Relaxed structures from a DFT study of S on Si's site at the quadruple Shockley stacking fault (4,4) on (0001) in SiC (P63mc); 4H polytype

They can include metastable forms, forms that only their symmetry keeps from distorting, and reference structures, such as a clean host or a free molecule. Many lattices were held, and may come from another functional. Learned potentials proposed many of the starting structures, and made any amorphous part.

A periodic cell with the fault and a point defect at one site (144 C, 1 S and 143 Si atoms), relaxed in r2SCAN:
288
Lattice="9.2277 -5.3276 0 0 10.6552 0 0 0 30.1986" pbc="T T T"
Si 4.614 -2.663 0.01
Si 7.69 -2.664 0.01
Si 0 0 0.01
Si 3.076 0 0.01
Si 6.152 0 0.01
Si 1.538 2.664 0.01
Si 4.614 2.664 0.01
Si 7.69 2.664 0.01
Si 0 5.328 0.01
Si 3.076 5.328 0.01
Si 6.152 5.328 0.01
Si 1.538 7.992 0.01
C 4.614 -2.663 1.902
C 7.69 -2.663 1.902
C 0 0.001 1.902
C 3.076 0.001 1.903
C 6.152 0.001 1.902
C 1.538 2.665 1.903
C 4.614 2.665 1.903
C 7.69 2.665 1.902
C 0 5.328 1.902
C 3.076 5.329 1.902
C 6.152 5.328 1.902
C 1.538 7.992 1.902
Si 6.152 -3.551 2.524
Si 1.538 -0.887 2.525
Si 4.614 -0.887 2.525
Si 7.69 -0.887 2.525
Si 0 1.777 2.525
Si 3.076 1.777 2.525
Si 6.152 1.777 2.525
Si 1.538 4.441 2.525
Si 4.614 4.441 2.525
Si 7.69 4.441 2.525
Si 0 7.104 2.524
Si 3.076 7.104 2.525
C 6.152 -3.551 4.41
C 1.538 -0.887 4.411
C 4.614 -0.887 4.411
C 7.69 -0.887 4.411
C 0 1.776 4.411
C 3.076 1.777 4.411
C 6.152 1.777 4.411
C 1.538 4.441 4.411
C 4.614 4.441 4.411
C 7.69 4.44 4.411
C 0 7.104 4.41
C 3.076 7.105 4.411
Si 7.689 -4.439 5.04
Si 3.076 -1.775 5.04
Si 6.153 -1.775 5.04
Si 1.538 0.889 5.04
Si 4.614 0.889 5.04
Si 7.691 0.889 5.04
Si 0 3.552 5.04
Si 3.076 3.553 5.04
Si 6.152 3.553 5.04
Si 1.538 6.217 5.04
Si 4.614 6.217 5.04
Si 0 8.88 5.04
C 7.689 -4.44 6.933
C 3.076 -1.774 6.931
C 6.153 -1.776 6.933
C 1.538 0.888 6.933
C 4.615 0.888 6.933
C 7.691 0.888 6.933
C 0.001 3.552 6.931
C 3.076 3.553 6.933
C 6.151 3.552 6.931
C 9.227 3.551 6.933
C 1.538 6.218 6.933
C 4.614 6.218 6.933
Si 6.152 -3.551 7.558
Si 9.226 -3.552 7.554
Si 4.615 -0.888 7.554
Si 7.692 -0.889 7.555
Si 3.076 1.776 7.554
Si 6.154 1.776 7.554
Si 1.538 4.442 7.554
Si 4.614 4.442 7.554
Si 7.688 4.439 7.555
Si 0 7.104 7.558
Si 3.076 7.106 7.555
Si 1.537 9.767 7.554
C 6.152 -3.552 9.447
C 9.225 -3.554 9.44
C 4.617 -0.89 9.44
C 7.694 -0.89 9.442
C 3.076 1.776 9.442
C 6.155 1.774 9.44
C 1.538 4.443 9.44
C 4.614 4.443 9.44
C 7.686 4.437 9.441
C 0 7.103 9.447
C 3.076 7.108 9.442
C 1.535 9.765 9.44
Si 4.614 -2.664 10.072
Si 7.69 -2.664 10.072
Si 3.076 -0.007 10.057
Si 6.157 -0.003 10.062
Si 1.532 2.667 10.057
Si 4.62 2.667 10.057
Si 7.69 2.663 10.072
Si 0.001 5.327 10.072
Si 3.076 5.333 10.062
Si 6.152 5.328 10.072
Si 9.223 5.324 10.062
Si 1.538 7.991 10.072
C 3.076 -0.016 11.941
C 6.157 -0.003 11.946
C 1.525 2.671 11.941
C 4.627 2.671 11.941
C 3.076 5.332 11.946
C 9.223 5.324 11.946
C 7.687 -2.663 11.964
C 9.226 0.001 11.964
C 7.693 2.664 11.964
C 6.154 5.329 11.964
C 1.538 7.988 11.965
C 4.615 7.988 11.965
Si 1.542 0.89 12.536
Si 4.61 0.89 12.535
Si 3.076 3.547 12.536
Si 7.694 -4.439 12.586
Si 6.149 -1.774 12.586
Si 9.223 -1.774 12.584
Si 7.686 0.889 12.586
Si 6.157 3.554 12.584
Si 1.539 6.21 12.587
Si 4.613 6.211 12.587
Si 0.004 8.882 12.586
Si 3.076 8.874 12.584
C 1.514 0.873 14.436
C 4.639 0.873 14.436
C 3.076 3.578 14.436
C 7.704 -4.439 14.478
C 3.076 -1.777 14.48
C 6.143 -1.765 14.478
C 7.676 0.889 14.478
S 3.076 1.775 14.518
C 0 3.551 14.479
C 6.152 3.551 14.479
C 1.544 6.201 14.479
C 4.609 6.201 14.479
C 0.009 8.89 14.478
Si 6.152 -3.553 15.119
Si 9.222 -3.534 15.145
Si 4.601 -0.904 15.145
Si 7.684 -0.886 15.123
Si 6.158 1.794 15.145
Si 1.519 4.434 15.145
Si 4.633 4.434 15.145
Si 7.696 4.442 15.123
Si 0 7.102 15.119
Si 3.076 7.096 15.123
Si 1.552 9.752 15.145
C 6.152 -3.553 17.008
C 1.541 -0.888 17.018
C 4.611 -0.888 17.019
C 7.689 -0.888 17.011
C 0.003 1.777 17.018
C 6.15 1.777 17.019
C 1.538 4.436 17.019
C 4.615 4.436 17.019
C 7.691 4.439 17.011
C 0 7.103 17.008
C 3.076 7.101 17.011
C 3.076 1.775 17.105
Si 7.694 -4.44 17.641
Si 3.076 -1.775 17.646
Si 6.15 -1.774 17.642
Si 1.574 0.908 17.641
Si 4.578 0.908 17.642
Si 7.687 0.888 17.642
Si 3.076 3.509 17.642
Si 0.002 3.55 17.646
Si 6.151 3.55 17.646
Si 1.54 6.211 17.642
Si 4.613 6.211 17.642
Si 0.003 8.881 17.642
C 3.076 -1.776 19.527
C 6.154 -1.778 19.525
C 1.526 0.88 19.54
C 4.627 0.88 19.54
C 7.692 0.886 19.525
C 9.226 3.55 19.525
C 0.001 3.551 19.527
C 3.076 3.566 19.54
C 6.151 3.551 19.527
C 1.538 6.217 19.525
C 4.614 6.217 19.525
C 7.688 6.214 19.525
Si 4.615 -2.663 20.152
Si 7.691 -2.666 20.152
Si 3.076 0.005 20.153
Si 6.153 -0.001 20.158
Si 1.543 2.66 20.153
Si 4.609 2.66 20.153
Si 7.689 2.662 20.152
Si 0.002 5.326 20.152
Si 3.076 5.328 20.158
Si 6.151 5.326 20.152
Si 1.538 7.992 20.152
Si -0.001 10.654 20.158
C 4.615 -2.664 22.039
C 7.691 -2.665 22.039
C 3.076 -0.001 22.042
C 6.157 -0.003 22.045
C 1.538 2.664 22.042
C 4.615 2.663 22.042
C 7.689 2.662 22.039
C 0.002 5.327 22.039
C 3.076 5.333 22.044
C 6.151 5.327 22.039
C 9.223 5.324 22.044
C 1.538 7.992 22.039
Si 6.152 -3.553 22.663
Si 1.538 -0.888 22.664
Si 4.615 -0.888 22.664
Si 7.692 -0.89 22.666
Si 0.001 1.774 22.664
Si 3.076 1.775 22.664
Si 6.152 1.774 22.665
Si 1.539 4.439 22.664
Si 4.613 4.439 22.665
Si 7.688 4.438 22.666
Si 0 7.103 22.663
Si 3.076 7.105 22.666
C 6.152 -3.552 24.55
C 0 7.103 24.55
C 1.538 -0.888 24.551
C 4.615 -0.888 24.551
C 7.692 -0.889 24.551
C 0 1.775 24.551
C 3.076 1.776 24.551
C 6.152 1.775 24.551
C 1.538 4.44 24.551
C 4.614 4.44 24.551
C 7.688 4.438 24.551
C 3.076 7.105 24.552
Si 7.69 -4.441 25.179
Si 3.076 -1.775 25.18
Si 6.153 -1.776 25.179
Si 1.538 0.887 25.179
Si 4.614 0.887 25.18
Si 7.69 0.887 25.18
Si 0.001 3.551 25.18
Si 3.076 3.551 25.18
Si 6.151 3.551 25.18
Si 1.539 6.216 25.179
Si 4.614 6.216 25.179
Si 0 8.879 25.179
C 7.69 -4.44 27.071
C 3.076 -1.775 27.072
C 6.152 -1.776 27.071
C 1.538 0.888 27.071
C 4.614 0.888 27.072
C 7.69 0.888 27.071
C 0.001 3.551 27.072
C 3.076 3.552 27.072
C 6.152 3.551 27.072
C 1.538 6.216 27.071
C 4.614 6.216 27.071
C 0 8.879 27.071
Si 6.152 -3.552 27.693
Si 1.538 -0.888 27.694
Si 4.614 -0.888 27.694
Si 7.69 -0.888 27.694
Si 0 1.776 27.694
Si 3.076 1.776 27.693
Si 6.152 1.776 27.694
Si 1.538 4.44 27.694
Si 4.614 4.44 27.694
Si 7.69 4.44 27.694
Si 0 7.104 27.693
Si 3.076 7.104 27.693
C 6.152 -3.551 29.579
C 1.538 -0.888 29.58
C 4.614 -0.888 29.58
C 7.69 -0.888 29.58
C 0 1.776 29.579
C 3.076 1.776 29.579
C 6.152 1.776 29.58
C 1.538 4.44 29.579
C 4.614 4.44 29.58
C 7.69 4.44 29.58
C 0 7.104 29.579
C 3.076 7.104 29.579

A periodic cell with the fault and a point defect at one site (144 C, 1 S and 143 Si atoms), relaxed in r2SCAN:
288
Lattice="9.2277 -5.3276 0 0 10.6552 0 0 0 30.1986" pbc="T T T"
Si 7.688 -2.665 0.007
Si 3.074 -0.001 0.007
Si 6.15 -0.001 0.007
Si 9.226 -0.001 0.007
Si 1.536 2.663 0.007
Si 4.612 2.663 0.007
Si 7.688 2.663 0.007
Si 3.074 5.326 0.007
Si 6.15 5.326 0.007
Si 9.226 5.326 0.007
Si 1.536 7.99 0.007
Si 4.612 7.99 0.007
C 7.686 -2.667 1.899
C 3.072 -0.003 1.899
C 6.148 -0.003 1.899
C 9.223 -0.003 1.899
C 1.534 2.661 1.899
C 4.61 2.661 1.899
C 7.686 2.661 1.899
C 3.072 5.325 1.899
C 6.148 5.325 1.899
C 9.224 5.325 1.899
C 1.534 7.989 1.899
C 4.61 7.989 1.899
Si 9.223 -3.555 2.525
Si 4.609 -0.891 2.525
Si 7.685 -0.891 2.525
Si 3.071 1.773 2.525
Si 6.147 1.773 2.524
Si 9.223 1.773 2.525
Si 1.533 4.437 2.525
Si 4.609 4.437 2.524
Si 7.685 4.437 2.524
Si 3.071 7.101 2.525
Si 6.147 7.101 2.525
Si 1.534 9.764 2.525
C 9.22 -3.556 4.41
C 4.606 -0.893 4.41
C 7.682 -0.893 4.411
C 3.068 1.771 4.41
C 6.144 1.77 4.41
C 9.22 1.771 4.41
C 1.53 4.435 4.41
C 4.606 4.435 4.41
C 7.682 4.435 4.409
C 3.068 7.098 4.411
C 6.144 7.099 4.41
C 1.531 9.762 4.41
Si 6.143 -1.781 5.044
Si 9.219 -1.781 5.044
Si 1.529 0.883 5.043
Si 4.605 0.882 5.043
Si 7.682 0.883 5.043
Si 3.067 3.546 5.043
Si 6.143 3.546 5.041
Si 9.219 3.546 5.042
Si 1.53 6.21 5.044
Si 4.606 6.21 5.043
Si 7.681 6.21 5.042
Si 3.068 8.874 5.044
C 6.14 -1.783 6.936
C 9.215 -1.782 6.936
C 1.525 0.88 6.935
C 4.601 0.88 6.935
C 7.678 0.881 6.936
C 3.063 3.544 6.935
C 6.138 3.543 6.932
C 9.216 3.544 6.933
C 1.527 6.208 6.936
C 4.602 6.208 6.936
C 7.677 6.208 6.933
C 3.065 8.871 6.936
Si 9.214 -3.56 7.561
Si 4.601 -0.896 7.563
Si 7.677 -0.895 7.563
Si 3.063 1.768 7.561
Si 6.139 1.768 7.56
Si 9.216 1.769 7.561
Si 1.526 4.432 7.563
Si 4.601 4.431 7.56
Si 7.675 4.431 7.557
Si 3.064 7.095 7.563
Si 6.14 7.096 7.561
Si 1.525 9.759 7.561
C 9.21 -3.562 9.445
C 4.598 -0.896 9.45
C 3.059 1.766 9.447
C 6.136 1.767 9.447
C 9.214 1.767 9.447
C 1.523 4.429 9.45
C 4.598 4.429 9.447
C 7.67 4.428 9.438
C 6.137 7.095 9.447
C 1.521 9.756 9.445
C 7.673 -0.895 9.452
C 3.062 7.092 9.452
Si 7.675 -2.673 10.077
Si 3.054 -0.01 10.076
Si 6.134 -0.007 10.078
Si 9.213 -0.008 10.077
Si 1.519 2.649 10.076
Si 4.597 2.654 10.07
Si 7.675 2.655 10.072
Si 3.062 5.315 10.078
Si 6.137 5.318 10.072
Si 9.206 5.314 10.07
Si 1.523 7.982 10.077
Si 4.6 7.982 10.077
C 9.202 5.312 11.939
C 7.674 -2.67 11.965
C 3.05 -0.01 11.961
C 6.132 -0.003 11.975
C 9.213 -0.009 11.963
C 1.517 2.646 11.961
C 4.598 2.654 11.965
C 7.674 2.652 11.957
C 3.064 5.311 11.975
C 6.135 5.32 11.957
C 1.525 7.98 11.965
C 4.599 7.983 11.963
Si 6.135 -1.782 12.591
Si 9.215 -1.786 12.591
Si 1.505 0.869 12.625
Si 4.576 0.879 12.564
Si 7.679 0.883 12.592
Si 3.05 3.523 12.564
Si 6.146 3.548 12.584
Si 9.212 3.546 12.588
Si 1.525 6.204 12.591
Si 4.605 6.208 12.592
Si 7.677 6.204 12.588
Si 3.061 8.874 12.591
C 1.429 0.825 14.435
C 6.134 -1.759 14.479
C 9.213 -1.788 14.477
C 4.657 0.889 14.474
C 7.699 0.878 14.479
C 9.217 3.519 14.474
C 3.099 3.589 14.474
C 6.164 3.559 14.466
C 1.544 6.192 14.479
C 4.61 6.228 14.478
C 7.656 6.222 14.474
C 3.059 8.873 14.477
Si 6.142 -3.543 15.103
Si 1.515 -0.863 15.076
Si 4.581 -0.907 15.115
Si 7.684 -0.891 15.107
Si 0.01 1.744 15.077
Si 6.19 1.798 15.119
Si 1.505 4.421 15.115
Si 7.7 4.445 15.093
Si 4.652 4.461 15.119
Si 0.003 7.09 15.103
Si 3.07 7.1 15.107
S 3.557 2.053 15.293
C 6.154 -3.541 16.999
C 9.224 -3.548 16.983
C 4.613 -0.879 17.004
C 7.694 -0.886 17.001
C 3.123 1.803 17.009
C 6.179 1.779 17.007
C 1.545 4.434 17.004
C 7.696 4.443 16.993
C 4.63 4.461 17.008
C 0.01 7.1 16.999
C 3.08 7.107 17.002
C 1.54 9.762 16.983
Si 7.694 -4.435 17.614
Si 3.069 -1.771 17.621
Si 6.159 -1.773 17.624
Si 1.521 0.878 17.569
Si 7.71 0.886 17.63
Si 0.001 3.544 17.621
Si 6.166 3.56 17.626
Si 1.544 6.22 17.624
Si 4.622 6.234 17.63
Si 0.006 8.881 17.614
Si 4.67 0.882 17.653
Si 3.098 3.603 17.653
C 7.696 -4.436 19.505
C 3.08 -1.772 19.509
C 6.156 -1.771 19.512
C 1.556 0.898 19.478
C 4.623 0.893 19.521
C 7.7 0.89 19.516
C 0.005 3.553 19.509
C 3.085 3.558 19.521
C 6.16 3.556 19.513
C 1.544 6.217 19.512
C 4.62 6.223 19.516
C 0.006 8.882 19.505
Si 4.618 -2.657 20.14
Si 7.695 -2.662 20.136
Si 0.011 0.006 20.122
Si 3.079 0.002 20.132
Si 6.165 0 20.145
Si 1.541 2.665 20.132
Si 4.626 2.671 20.145
Si 7.699 2.668 20.138
Si 0.008 5.328 20.14
Si 3.083 5.339 20.146
Si 6.16 5.333 20.138
Si 1.542 7.995 20.136
C 4.617 -2.66 22.026
C 7.693 -2.662 22.024
C 0.008 0.004 22.015
C 3.079 0.003 22.02
C 6.157 0.002 22.028
C 1.543 2.664 22.02
C 4.619 2.666 22.028
C 7.695 2.666 22.025
C 0.005 5.328 22.027
C 3.081 5.33 22.029
C 6.157 5.331 22.025
C 1.542 7.993 22.024
Si 1.542 -0.885 22.648
Si 0.004 1.778 22.648
Si 7.696 4.443 22.648
Si 6.156 -3.549 22.652
Si 4.617 -0.885 22.652
Si 7.695 -0.887 22.653
Si 3.079 1.778 22.65
Si 6.158 1.779 22.654
Si 1.542 4.44 22.652
Si 4.62 4.443 22.654
Si 0.005 7.105 22.652
Si 3.079 7.107 22.653
C 6.154 -3.551 24.538
C 1.54 -0.887 24.535
C 4.616 -0.886 24.537
C 7.692 -0.887 24.538
C 0.003 1.777 24.535
C 3.078 1.777 24.537
C 6.155 1.777 24.539
C 1.541 4.439 24.537
C 4.617 4.441 24.539
C 7.694 4.441 24.535
C 0.003 7.104 24.538
C 3.078 7.105 24.538
Si 7.692 -4.439 25.169
Si 3.078 -1.775 25.17
Si 6.153 -1.775 25.17
Si 1.54 0.889 25.169
Si 4.616 0.889 25.17
Si 7.692 0.888 25.17
Si 0.002 3.552 25.17
Si 3.078 3.552 25.17
Si 6.155 3.553 25.169
Si 1.54 6.216 25.17
Si 4.616 6.217 25.17
Si 0.003 8.88 25.169
C 7.691 -4.44 27.061
C 3.077 -1.776 27.061
C 6.152 -1.776 27.061
C 1.539 0.888 27.061
C 4.615 0.888 27.062
C 7.691 0.888 27.062
C 0.001 3.551 27.061
C 3.077 3.552 27.061
C 6.153 3.552 27.061
C 1.539 6.215 27.061
C 4.615 6.216 27.062
C 0.001 8.879 27.061
Si 6.152 -3.552 27.687
Si 1.538 -0.888 27.687
Si 4.614 -0.888 27.687
Si 7.69 -0.888 27.687
Si 0 1.776 27.687
Si 3.076 1.776 27.687
Si 6.152 1.776 27.687
Si 1.538 4.439 27.687
Si 4.615 4.439 27.687
Si 7.691 4.44 27.687
Si 0.001 7.103 27.687
Si 3.076 7.103 27.687
C 9.226 -3.553 29.572
C 4.613 -0.889 29.573
C 7.689 -0.889 29.572
C 3.075 1.775 29.573
C 6.151 1.775 29.573
C 9.227 1.775 29.572
C 1.537 4.439 29.573
C 4.613 4.439 29.572
C 7.689 4.439 29.573
C 3.075 7.102 29.572
C 6.151 7.102 29.573
C 1.537 9.766 29.572

A periodic cell with the fault and a point defect at one site (144 C, 1 S and 143 Si atoms), relaxed in r2SCAN:
288
Lattice="9.2277 -5.3276 0 0 10.6552 0 0 0 30.1986" pbc="T T T"
Si 4.614 -2.664 0.007
Si 7.69 -2.664 0.007
Si 0 -0.001 0.006
Si 3.076 -0.001 0.007
Si 6.152 -0.001 0.007
Si 1.538 2.663 0.007
Si 4.614 2.663 0.007
Si 7.69 2.663 0.007
Si 0 5.327 0.007
Si 3.076 5.327 0.006
Si 6.152 5.327 0.007
Si 1.539 7.991 0.007
C 4.616 -2.665 1.899
C 7.692 -2.665 1.898
C 0.002 -0.002 1.898
C 3.078 -0.002 1.898
C 6.154 -0.001 1.899
C 1.54 2.662 1.898
C 4.616 2.662 1.898
C 7.692 2.662 1.899
C 0.002 5.326 1.898
C 3.078 5.326 1.898
C 6.154 5.326 1.898
C 1.54 7.99 1.898
Si 6.154 -3.554 2.524
Si 1.541 -0.89 2.524
Si 4.616 -0.89 2.525
Si 7.693 -0.89 2.524
Si 0.003 1.774 2.524
Si 3.079 1.774 2.524
Si 6.154 1.774 2.525
Si 1.541 4.438 2.524
Si 4.617 4.438 2.524
Si 7.693 4.438 2.525
Si 0.003 7.102 2.524
Si 3.079 7.102 2.525
C 6.156 -3.555 4.41
C 1.543 -0.891 4.41
C 4.618 -0.891 4.41
C 7.695 -0.891 4.409
C 0.005 1.773 4.409
C 3.081 1.773 4.41
C 6.157 1.774 4.41
C 1.543 4.437 4.409
C 4.619 4.437 4.41
C 7.695 4.437 4.41
C 0.005 7.101 4.41
C 3.081 7.101 4.41
Si 7.695 -4.443 5.043
Si 3.081 -1.779 5.044
Si 6.157 -1.779 5.042
Si 1.544 0.885 5.043
Si 4.619 0.885 5.043
Si 7.695 0.885 5.042
Si 0.006 3.548 5.041
Si 3.082 3.549 5.043
Si 6.158 3.549 5.044
Si 1.543 6.212 5.043
Si 4.619 6.212 5.043
Si 0.005 8.877 5.043
C 7.698 -4.444 6.935
C 6.161 -1.781 6.933
C 1.547 0.882 6.935
C 4.623 0.883 6.934
C 7.699 0.883 6.933
C 0.011 3.546 6.932
C 3.085 3.547 6.935
C 6.161 3.548 6.936
C 1.546 6.21 6.935
C 4.622 6.21 6.936
C 0.009 8.875 6.936
C 3.084 8.873 6.936
Si 6.16 -3.556 7.561
Si 1.547 -0.893 7.563
Si 4.624 -0.894 7.56
Si 7.701 -0.894 7.556
Si 0.01 1.771 7.56
Si 3.086 1.77 7.56
Si 6.162 1.771 7.561
Si 1.548 4.434 7.56
Si 4.623 4.434 7.563
Si 7.7 4.435 7.563
Si 0.008 7.099 7.561
Si 3.085 7.097 7.563
C 6.162 -3.558 9.447
C 1.551 -0.893 9.45
C 4.627 -0.896 9.444
C 7.706 -0.897 9.437
C 0.013 1.769 9.447
C 3.089 1.769 9.447
C 6.166 1.768 9.445
C 1.55 4.432 9.447
C 4.625 4.431 9.45
C 0.011 7.098 9.447
C 7.703 4.435 9.452
C 3.086 7.095 9.452
Si 4.625 -2.67 10.077
Si 7.701 -2.67 10.072
Si 0.014 -0.004 10.078
Si 3.094 -0.007 10.076
Si 6.17 -0.011 10.07
Si 1.551 2.656 10.07
Si 4.629 2.652 10.076
Si 7.701 2.657 10.077
Si 0.011 5.321 10.072
Si 3.087 5.318 10.078
Si 6.163 5.322 10.077
Si 1.548 7.985 10.077
C 6.175 -0.013 11.939
C 7.701 -2.673 11.957
C 0.017 0 11.975
C 3.098 -0.007 11.961
C 4.631 2.648 11.961
C 1.55 2.657 11.965
C 7.702 2.66 11.965
C 0.014 5.322 11.957
C 3.085 5.313 11.975
C 6.163 5.321 11.963
C 1.549 7.986 11.963
C 4.623 7.982 11.965
Si 7.697 -4.442 12.592
Si 3.088 -1.779 12.59
Si 6.164 -1.779 12.588
Si 1.572 0.882 12.564
Si 4.643 0.871 12.625
Si 7.699 0.879 12.588
Si 3.098 3.526 12.564
Si 6.16 3.543 12.591
Si 0.001 3.551 12.584
Si 1.544 6.211 12.592
Si 4.624 6.206 12.591
Si 0.013 8.876 12.591
C 4.721 0.826 14.435
C 3.09 -1.78 14.477
C 6.159 -1.807 14.474
C 9.212 -1.767 14.466
C 1.491 0.892 14.475
C 7.721 0.897 14.474
C 6.162 3.542 14.477
C 3.049 3.591 14.475
C 1.538 6.231 14.478
C 4.604 6.194 14.479
C 7.677 6.208 14.478
C 0.014 8.899 14.479
Si 9.186 -3.527 15.119
Si 1.567 -0.904 15.115
Si 4.633 -0.862 15.076
Si 7.677 -0.88 15.093
Si 6.139 1.746 15.077
Si 4.643 4.423 15.115
Si 7.692 4.439 15.107
Si 1.496 4.464 15.119
Si 0.007 7.115 15.103
Si 3.078 7.102 15.107
Si 6.146 7.092 15.103
S 2.595 2.054 15.292
C 9.197 -3.547 17.007
C 1.536 -0.877 17.003
C 4.609 -0.892 16.983
C 7.68 -0.882 16.993
C 3.025 1.805 17.008
C 6.153 1.782 16.983
C 9.222 1.788 16.999
C 4.603 4.436 17.004
C 7.682 4.443 17.002
C 1.519 4.463 17.007
C 3.069 7.109 17.001
C 6.138 7.102 16.999
Si 3.079 -1.769 17.621
Si 6.142 -1.773 17.614
Si 9.21 -1.766 17.626
Si 4.627 0.88 17.568
Si 7.683 0.894 17.614
Si 6.148 3.546 17.621
Si 9.218 3.557 17.624
Si 1.526 6.236 17.63
Si 4.604 6.222 17.624
Si 7.666 6.215 17.63
Si 1.479 0.884 17.652
Si 3.05 3.605 17.653
C 3.069 -1.771 19.509
C 6.143 -1.771 19.505
C 9.217 -1.769 19.513
C 1.526 0.894 19.521
C 4.593 0.9 19.477
C 7.681 0.894 19.505
C 3.064 3.559 19.521
C 6.144 3.555 19.509
C 9.221 3.558 19.512
C 1.529 6.225 19.516
C 4.605 6.218 19.512
C 7.677 6.219 19.516
Si 4.607 -2.659 20.136
Si 7.678 -2.658 20.138
Si 3.07 0.004 20.131
Si 6.139 0.008 20.122
Si 9.217 0.008 20.138
Si 1.523 2.672 20.145
Si 4.608 2.667 20.132
Si 7.682 2.667 20.136
Si 3.066 5.341 20.145
Si 6.142 5.329 20.14
Si 9.212 5.33 20.145
Si 1.531 8 20.14
C 9.221 -5.324 22.029
C 4.608 -2.661 22.024
C 7.682 -2.66 22.025
C 3.071 0.005 22.02
C 6.142 0.006 22.014
C 9.22 0.005 22.025
C 1.531 2.668 22.028
C 4.607 2.666 22.02
C 7.684 2.667 22.024
C 3.069 5.332 22.029
C 6.145 5.33 22.027
C 1.533 7.997 22.026
Si 4.608 -0.884 22.648
Si 7.681 -0.883 22.648
Si 6.146 1.779 22.648
Si 9.22 -3.548 22.654
Si 1.533 -0.884 22.652
Si 3.071 1.779 22.65
Si 9.222 1.78 22.652
Si 1.53 4.444 22.654
Si 4.608 4.441 22.652
Si 7.683 4.442 22.653
Si 3.071 7.108 22.653
Si 6.145 7.106 22.652
C 6.148 -3.55 24.538
C 9.224 -3.55 24.539
C 1.535 -0.885 24.537
C 4.61 -0.886 24.535
C 7.684 -0.885 24.535
C 3.072 1.778 24.536
C 6.148 1.778 24.535
C 9.224 1.778 24.538
C 1.534 4.442 24.538
C 4.61 4.44 24.537
C 7.686 4.441 24.538
C 3.072 7.106 24.538
Si 7.686 -4.438 25.17
Si 3.073 -1.774 25.169
Si 6.148 -1.774 25.169
Si 9.223 -1.773 25.169
Si 1.535 0.89 25.17
Si 4.611 0.89 25.169
Si 7.686 0.89 25.169
Si 3.072 3.553 25.17
Si 6.148 3.553 25.169
Si 9.225 3.554 25.17
Si 1.534 6.218 25.17
Si 4.61 6.217 25.17
C 7.688 -4.439 27.062
C 3.075 -1.775 27.061
C 6.15 -1.775 27.061
C 9.225 -1.775 27.061
C 1.536 0.889 27.061
C 4.612 0.889 27.061
C 7.688 0.889 27.061
C 3.074 3.552 27.061
C 6.15 3.552 27.061
C 9.226 3.553 27.061
C 1.536 6.216 27.062
C 4.612 6.216 27.061
Si 6.15 -3.551 27.687
Si 9.226 -3.551 27.687
Si 1.537 -0.887 27.687
Si 4.613 -0.887 27.687
Si 7.688 -0.887 27.687
Si 3.075 1.776 27.687
Si 6.15 1.776 27.687
Si 9.226 1.776 27.687
Si 1.536 4.44 27.687
Si 4.612 4.44 27.687
Si 7.688 4.44 27.687
Si 3.075 7.104 27.687
C 6.152 -3.552 29.572
C 1.538 -0.888 29.572
C 4.614 -0.888 29.572
C 7.69 -0.888 29.572
C 0 1.776 29.572
C 3.076 1.775 29.572
C 6.152 1.775 29.572
C 1.538 4.439 29.572
C 4.614 4.439 29.572
C 7.69 4.439 29.572
C 0 7.103 29.572
C 3.076 7.103 29.572
